Relaxed structures: Pm-3m BaNbO3(110) on P4/mbm Hf3Si2(110)

3 cells of BaNbO3(110) on 2 of Hf3Si2(110), with [1-11] along [001]; the film is strained by +3.0% and −1.3% in the plane and −0.6% along its normal. The learned potential PET-MAD placed the film on the substrate, for up to three pairs of terminations. DFT then relaxed up to 6 Å on each side of the interface, with the rest of the substrate held and the rest of the film rigid, and the same atoms of each slab alone.

The interface (12 Ba, 36 Hf, 12 Nb, 36 O and 24 Si atoms), relaxed in r2SCAN+rVV10:
120
Lattice="7.2888 0 0 0 9.8803 0 0 0 40.32" pbc="T T F"
Si 0 2.47 7.117
Si 3.645 2.47 7.117
Hf 1.821 0.759 8.215
Hf 5.465 0.759 8.215
Hf 1.82 4.182 8.214
Hf 5.464 4.182 8.214
Si 3.643 6.208 8.263
Si 7.287 6.208 8.263
Si 0 8.614 8.26
Si 3.645 8.614 8.26
Si 3.643 2.47 9.472
Si 7.287 2.47 9.472
Hf 1.822 7.413 9.917
Hf 5.466 7.413 9.917
Hf 3.643 0.004 10.704
Hf 7.287 0.004 10.704
Hf 3.642 4.935 10.702
Hf 7.286 4.935 10.702
Hf 1.821 2.472 11.449
Hf 5.465 2.472 11.449
Si 0.001 7.411 11.946
Si 3.646 7.411 11.946
Si 0 1.248 13.158
Si 3.644 1.248 13.158
Si 0 3.692 13.158
Si 3.644 3.692 13.158
Hf 1.822 5.699 13.158
Hf 5.467 5.699 13.158
Hf 1.822 9.122 13.158
Hf 5.467 9.122 13.158
Si 0 7.41 14.38
Si 3.644 7.41 14.38
Hf 1.822 2.47 14.869
Hf 5.467 2.47 14.869
Hf 0 0 15.627
Hf 3.644 0 15.627
Hf 0 4.94 15.627
Hf 3.644 4.94 15.627
Hf 1.82 7.416 16.393
Hf 5.471 7.414 16.401
Si 3.65 2.467 16.853
Si 7.285 2.47 16.885
Hf 5.474 0.738 18.075
Hf 1.804 0.781 18.144
Hf 1.817 4.133 18.119
Hf 5.477 4.221 18.096
Si 0.036 6.171 18.13
Si 3.613 6.184 18.08
Si 0.003 8.651 18.116
Si 3.628 8.659 18.131
Si 3.739 2.484 19.241
Si 7.196 2.439 19.375
Hf 5.474 7.362 19.681
Hf 1.812 7.437 19.774
Hf 3.607 5.068 20.49
Hf 0.154 4.99 20.712
Hf 7.096 9.799 20.67
Hf 3.543 9.707 20.872
Hf 1.949 2.466 21.072
Hf 5.308 2.591 21.361
O 1.97 6.06 21.411
O 5.569 0.454 22.036
O 0.869 3.639 22.334
Nb 1.7 7.747 22.823
O 3.056 9.291 23.014
Nb 4.132 1.206 23.438
O 5.533 2.788 23.53
Nb 6.664 4.485 23.532
O 0.415 6.22 23.462
Ba 5.481 7.816 23.514
Ba 0.576 1.151 23.723
Ba 2.898 4.631 23.739
O 2.959 1.993 24.91
O 5.396 5.301 24.904
O 0.567 8.673 24.875
O 5.409 0.32 25
O 0.588 3.718 25.03
O 3.117 6.984 24.968
Ba 0.637 6.208 26.302
Ba 3.01 9.369 26.287
O 0.58 1.183 26.423
Nb 1.813 2.83 26.42
Ba 5.448 2.826 26.378
O 3.058 4.48 26.42
Nb 4.249 6.139 26.373
O 5.506 7.744 26.402
Nb 6.676 9.413 26.359
O 5.472 0.357 27.813
O 3.041 2.006 27.811
O 0.613 3.65 27.813
O 5.471 5.299 27.811
O 3.043 6.944 27.813
O 0.611 8.592 27.811
Ba 0.582 1.201 29.259
Nb 4.252 1.185 29.263
O 5.468 2.826 29.269
Ba 3.011 4.494 29.259
Nb 6.681 4.479 29.263
O 0.609 6.12 29.269
Nb 1.822 7.772 29.263
Ba 5.441 7.788 29.259
O 3.038 9.413 29.269
O 2.979 2.061 30.581
O 5.408 5.354 30.581
O 0.549 8.648 30.581
O 5.4 0.386 30.752
O 0.541 3.679 30.752
O 2.971 6.973 30.752
O 0.594 1.19 32.106
Nb 1.96 2.688 32.135
O 3.024 4.484 32.106
Nb 4.39 5.981 32.135
O 5.453 7.777 32.106
Nb 6.82 9.275 32.135
Ba 5.476 2.743 32.253
Ba 0.617 6.037 32.253
Ba 3.046 9.33 32.253
O 3.093 1.905 33.334
O 5.523 5.199 33.334
O 0.664 8.492 33.334

The strained slab of Pm-3m BaNbO3(110) alone (12 Ba, 12 Nb and 36 O atoms), relaxed in r2SCAN+rVV10:
60
Lattice="7.2888 0 0 0 9.8803 0 0 0 25.6" pbc="T T F"
O 5.27 0.101 7.314
O 0.411 3.394 7.314
O 2.841 6.688 7.315
Ba 0.353 0.928 8.382
Ba 2.783 4.222 8.382
Ba 5.212 7.516 8.382
Nb 4.103 0.857 8.492
O 5.154 2.709 8.513
Nb 6.533 4.15 8.492
O 0.294 6.003 8.513
Nb 1.673 7.444 8.492
O 2.723 9.296 8.513
O 2.688 1.874 9.865
O 5.117 5.167 9.865
O 0.259 8.461 9.865
O 5.13 0.288 10.059
O 0.27 3.581 10.059
O 2.7 6.875 10.059
O 0.352 1.02 11.337
O 2.781 4.314 11.337
O 5.211 7.607 11.337
Nb 1.565 2.672 11.353
Ba 5.182 2.688 11.373
Ba 0.323 5.982 11.373
Nb 3.995 5.965 11.353
Ba 2.753 9.275 11.373
Nb 6.424 9.259 11.353
O 5.221 0.193 12.799
O 2.789 1.842 12.797
O 0.362 3.487 12.799
O 5.219 5.135 12.797
O 2.791 6.78 12.799
O 0.36 8.429 12.797
Ba 0.33 1.037 14.244
Nb 4 1.022 14.248
Ba 2.76 4.331 14.244
Nb 6.43 4.315 14.248
Nb 1.571 7.609 14.248
Ba 5.189 7.624 14.244
O 5.216 2.663 14.254
O 0.357 5.956 14.254
O 2.787 9.249 14.254
O 2.727 1.897 15.566
O 5.157 5.191 15.566
O 0.298 8.484 15.566
O 5.149 0.222 15.738
O 0.29 3.516 15.738
O 2.719 6.809 15.738
O 0.343 1.027 17.091
Nb 1.709 2.524 17.12
O 2.772 4.32 17.091
Nb 4.139 5.818 17.12
O 5.202 7.614 17.091
Nb 6.568 9.111 17.12
Ba 5.225 2.579 17.238
Ba 0.365 5.873 17.238
Ba 2.795 9.166 17.238
O 2.842 1.742 18.319
O 5.271 5.035 18.319
O 0.412 8.329 18.319

The interface (12 Ba, 36 Hf, 12 Nb, 36 O and 24 Si atoms), relaxed in r2SCAN+rVV10:
120
Lattice="7.2888 0 0 0 9.8803 0 0 0 40.32" pbc="T T F"
Si 3.641 6.186 7.445
Si 7.286 6.186 7.445
Si 3.643 8.633 7.444
Si 7.287 8.633 7.444
Hf 1.818 0.688 7.599
Hf 5.463 0.688 7.599
Hf 1.82 4.252 7.595
Hf 5.465 4.252 7.595
Si 3.642 2.47 8.573
Si 7.287 2.47 8.573
Hf 1.821 7.409 9.104
Hf 5.466 7.409 9.104
Hf 3.642 0.009 9.927
Hf 7.286 0.009 9.927
Hf 3.641 4.93 9.927
Hf 7.286 4.93 9.927
Hf 1.821 2.471 10.657
Hf 5.466 2.471 10.657
Si 0.001 7.41 11.156
Si 3.646 7.41 11.156
Si 0 1.248 12.38
Si 3.644 1.248 12.38
Si 0 3.692 12.38
Si 3.644 3.692 12.38
Hf 1.822 5.699 12.38
Hf 5.467 5.699 12.38
Hf 1.822 9.122 12.38
Hf 5.467 9.122 12.38
Si 0 7.41 13.602
Si 3.644 7.41 13.602
Hf 1.822 2.47 14.092
Hf 5.467 2.47 14.092
Hf 0 0 14.85
Hf 3.644 0 14.85
Hf 0 4.94 14.85
Hf 3.644 4.94 14.85
Hf 1.818 7.405 15.607
Hf 5.465 7.416 15.597
Si 3.653 2.477 16.119
Si 7.272 2.479 16.104
Hf 1.81 0.759 17.294
Hf 1.823 4.19 17.349
Si 0.003 6.158 17.309
Si 3.639 6.157 17.312
Si 0.011 8.646 17.319
Si 3.616 8.656 17.294
Hf 5.454 0.775 17.402
Hf 5.448 4.164 17.439
Si 0.075 2.475 18.546
Si 3.517 2.458 18.62
Hf 5.427 7.433 18.821
Hf 1.872 7.363 18.995
Hf 3.393 0.024 19.85
Hf 0.154 0.029 19.877
Hf 0.052 4.982 19.893
Hf 3.61 4.865 20.009
Hf 5.521 2.404 20.395
Si 7.124 7.47 20.713
Hf 1.61 2.527 20.77
Si 3.886 7.466 20.928
O 1.863 0.411 21.317
O 4.391 3.467 21.713
O 6.863 6.248 21.907
Nb 0.426 0.686 22.984
O 1.727 2.407 22.961
Nb 2.978 4.057 23.139
Ba 4.119 0.665 23.193
Ba 1.72 7.29 23.185
Nb 5.347 7.28 23.172
O 6.494 8.938 23.196
Ba 6.546 4.042 23.299
O 4.13 5.643 23.35
O 6.569 1.512 24.482
O 1.679 4.804 24.505
O 4.136 8.117 24.53
O 1.743 9.757 24.493
O 4.123 3.113 24.554
O 6.556 6.485 24.643
Ba 1.706 2.317 25.949
O 4.163 0.671 26
Nb 5.374 2.314 25.988
O 6.589 3.966 26.03
Nb 0.501 5.634 26.019
Ba 4.146 5.627 26.042
O 1.728 7.271 26.009
Nb 2.933 8.926 25.981
Ba 6.601 8.936 25.983
O 6.586 1.503 27.424
O 4.159 3.148 27.426
O 1.727 4.797 27.424
O 6.588 6.441 27.426
O 4.157 8.09 27.424
O 1.729 9.735 27.426
Nb 0.509 0.683 28.875
Ba 4.127 0.699 28.871
O 1.725 2.324 28.882
Nb 2.938 3.977 28.875
Ba 6.557 3.992 28.871
O 4.154 5.617 28.882
Ba 1.698 7.285 28.871
Nb 5.368 7.27 28.875
O 6.584 8.911 28.882
O 6.524 1.558 30.194
O 1.665 4.852 30.194
O 4.095 8.145 30.194
O 4.087 3.177 30.365
O 6.516 6.47 30.365
O 1.657 9.764 30.365
O 4.14 0.688 31.718
Nb 5.506 2.186 31.747
O 6.569 3.982 31.718
Nb 0.647 5.479 31.747
O 1.71 7.275 31.718
Nb 3.076 8.773 31.747
Ba 1.733 2.241 31.866
Ba 4.162 5.534 31.866
Ba 6.592 8.828 31.866
O 6.639 1.403 32.946
O 1.78 4.697 32.946
O 4.209 7.99 32.946

The interface (12 Ba, 36 Hf, 12 Nb, 36 O and 24 Si atoms), relaxed in r2SCAN+rVV10:
120
Lattice="7.2888 0 0 0 9.8803 0 0 0 40.32" pbc="T T F"
Hf 1.821 2.475 7.098
Hf 5.465 2.475 7.098
Hf 0 0.01 7.689
Hf 3.645 0.01 7.689
Hf 3.643 4.935 7.69
Hf 7.287 4.935 7.69
Hf 1.822 7.411 8.535
Hf 5.466 7.411 8.535
Si 3.644 2.471 8.983
Si 7.288 2.471 8.983
Hf 1.823 0.754 10.165
Hf 5.467 0.754 10.165
Hf 1.823 4.19 10.165
Hf 5.467 4.19 10.165
Si 0.001 6.179 10.161
Si 3.645 6.179 10.161
Si 0.001 8.644 10.159
Si 3.645 8.644 10.159
Si 0.001 2.47 11.396
Si 3.645 2.47 11.396
Hf 1.823 7.412 11.866
Hf 5.467 7.412 11.866
Hf 0 0 12.627
Hf 3.644 0 12.627
Hf 0 4.94 12.627
Hf 3.644 4.94 12.627
Hf 1.822 2.47 13.385
Hf 5.467 2.47 13.385
Si 0 7.41 13.874
Si 3.644 7.41 13.874
Si 0 1.248 15.097
Si 3.644 1.248 15.097
Si 0 3.692 15.097
Si 3.644 3.692 15.097
Hf 1.822 5.699 15.097
Hf 5.467 5.699 15.097
Hf 1.822 9.122 15.097
Hf 5.467 9.122 15.097
Si 0.004 7.394 16.33
Si 3.64 7.416 16.328
Hf 1.836 2.469 16.811
Hf 5.462 2.481 16.803
Hf 3.621 0.001 17.547
Hf 3.654 4.95 17.537
Hf 0.03 9.857 17.542
Hf 7.278 4.946 17.608
Hf 1.817 7.367 18.381
Hf 5.468 7.439 18.36
Si 7.276 2.425 18.731
Si 3.655 2.504 18.801
Hf 1.882 0.749 19.974
Hf 5.468 0.704 20
Hf 5.458 4.21 19.963
Si 3.676 6.195 19.963
Si 0.05 8.642 20.014
Si 3.614 8.619 20.006
Si 7.223 6.258 20.203
Hf 1.836 4.241 20.268
Si 7.173 2.553 21.039
Si 3.756 2.438 21.213
O 6.645 1.274 22.09
O 1.8 4.621 22.311
O 4.352 7.846 22.487
Ba 4.104 5.449 23.303
Ba 6.651 8.797 23.297
Nb 5.275 2.248 23.359
Nb 3.091 8.71 23.442
O 6.534 3.929 23.512
Nb 0.552 5.469 23.463
O 1.686 7.213 23.476
O 4.096 0.54 23.583
Ba 1.696 2.196 23.596
O 4.08 3.075 24.814
O 6.487 6.408 24.773
O 1.623 9.657 24.847
O 6.505 1.396 24.909
O 1.616 4.773 24.973
O 3.98 8.041 25.075
Nb 0.455 0.571 26.291
Ba 4.132 0.595 26.308
O 1.676 2.217 26.339
Nb 2.915 3.891 26.333
Ba 6.529 3.868 26.299
O 4.142 5.507 26.317
Ba 1.675 7.198 26.308
Nb 5.325 7.157 26.317
O 6.551 8.807 26.328
O 6.557 1.395 27.749
O 4.125 3.043 27.747
O 1.698 4.688 27.749
O 6.555 6.337 27.747
O 4.127 7.981 27.749
O 1.696 9.63 27.747
O 4.123 0.571 29.204
Ba 1.666 2.239 29.194
Nb 5.336 2.223 29.198
O 6.553 3.864 29.204
Nb 0.477 5.517 29.198
Ba 4.096 5.532 29.194
O 1.693 7.157 29.204
Nb 2.907 8.81 29.198
Ba 6.525 8.826 29.194
O 4.064 3.099 30.517
O 6.493 6.392 30.517
O 1.634 9.686 30.517
O 6.485 1.424 30.688
O 1.626 4.717 30.688
O 4.055 8.011 30.688
O 1.679 2.228 32.041
O 4.109 5.522 32.041
O 6.538 8.815 32.041
Nb 0.616 0.432 32.07
Nb 3.045 3.726 32.07
Nb 5.475 7.019 32.07
Ba 4.131 0.487 32.189
Ba 6.561 3.781 32.189
Ba 1.702 7.074 32.189
O 4.178 2.943 33.269
O 6.607 6.237 33.269
O 1.748 9.53 33.269
